Relaxed structures: Fm-3m KCl(100) on Pa-3 RuTe2(100)

2 cells of KCl(100) on 1 of RuTe2(100), with [010] along [010]; the film is strained by +2.8% and +2.8% in the plane and −0.5% along its normal. The learned potential PET-MAD placed the film on the substrate, for up to three pairs of terminations. DFT then relaxed up to 6 Å on each side of the interface, with the rest of the substrate held and the rest of the film rigid, and the same atoms of each slab alone.

The interface (12 Cl, 12 K, 14 Ru and 28 Te atoms), relaxed in r2SCAN+rVV10:
66
Lattice="6.4169 0 0 0 6.4169 0 0 0 53.76" pbc="T T F"
Te 5.562 2.361 7.032
Te 4.054 5.566 7.03
Ru 6.342 0.066 8
Ru 3.275 3.271 8
Te 2.391 0.839 8.582
Te 0.813 4.051 8.577
Te 5.585 0.839 10.269
Te 4.038 4.048 10.267
Ru 6.411 3.206 11.056
Ru 3.214 6.415 11.056
Te 2.395 2.395 11.869
Te 0.814 5.603 11.869
Te 5.603 2.395 13.45
Te 4.022 5.603 13.45
Ru 0 0 14.264
Ru 3.208 3.208 14.264
Te 2.395 0.814 15.078
Te 0.814 4.022 15.078
Te 5.603 0.814 16.658
Te 4.022 4.022 16.658
Ru 3.208 0 17.472
Ru 0 3.208 17.472
Te 2.395 2.395 18.286
Te 0.814 5.603 18.286
Te 5.603 2.395 19.867
Te 4.022 5.603 19.867
Ru 0 0 20.681
Ru 3.208 3.208 20.681
Te 2.395 0.814 21.495
Te 0.814 4.022 21.495
Te 5.599 0.818 23.075
Te 4.026 4.026 23.075
Ru 3.206 0.005 23.898
Ru 0.002 3.214 23.898
Te 2.392 2.387 24.691
Te 0.817 5.596 24.691
Te 5.599 2.386 26.335
Te 4.027 5.595 26.335
Ru 3.161 3.172 26.963
Ru 0.048 6.381 26.963
Te 2.354 0.884 27.872
Te 0.855 4.093 27.873
Cl 6.393 0.569 31.113
Cl 3.217 3.778 31.116
K 3.224 0.56 31.248
K 6.385 3.768 31.246
Cl 3.197 0.584 34.299
K 6.408 0.583 34.257
K 3.198 3.792 34.258
Cl 6.408 3.792 34.298
K 3.198 0.587 37.379
Cl 6.406 0.587 37.379
Cl 3.198 3.795 37.379
K 6.406 3.795 37.379
Cl 3.198 0.587 40.482
K 6.406 0.587 40.482
K 3.198 3.795 40.482
Cl 6.406 3.795 40.482
K 3.21 0.595 43.592
Cl 6.4 0.585 43.589
K 0.001 3.804 43.592
Cl 3.192 3.793 43.589
Cl 3.199 0.585 46.693
K 6.408 0.587 46.671
K 3.2 3.796 46.671
Cl 6.407 3.793 46.693

The strained slab of Fm-3m KCl(100) alone (12 Cl and 12 K atoms), relaxed in r2SCAN+rVV10:
24
Lattice="6.4169 0 0 0 6.4169 0 0 0 28.8" pbc="T T F"
Cl 6.391 0.574 6.64
Cl 3.191 3.788 6.648
K 3.187 0.573 6.67
K 6.398 3.781 6.671
Cl 3.18 0.587 9.735
K 6.396 0.59 9.731
K 3.192 3.793 9.741
Cl 6.399 3.795 9.745
K 3.196 0.596 12.846
Cl 6.404 0.596 12.846
Cl 3.196 3.805 12.846
K 6.404 3.805 12.846
Cl 3.196 0.596 15.949
K 6.404 0.596 15.949
K 3.196 3.805 15.949
Cl 6.404 3.805 15.949
K 3.208 0.605 19.059
Cl 6.398 0.594 19.056
Cl 3.19 3.803 19.056
K 6.416 3.813 19.059
K 6.406 0.597 22.139
K 3.198 3.805 22.139
Cl 3.197 0.594 22.16
Cl 6.405 3.803 22.16
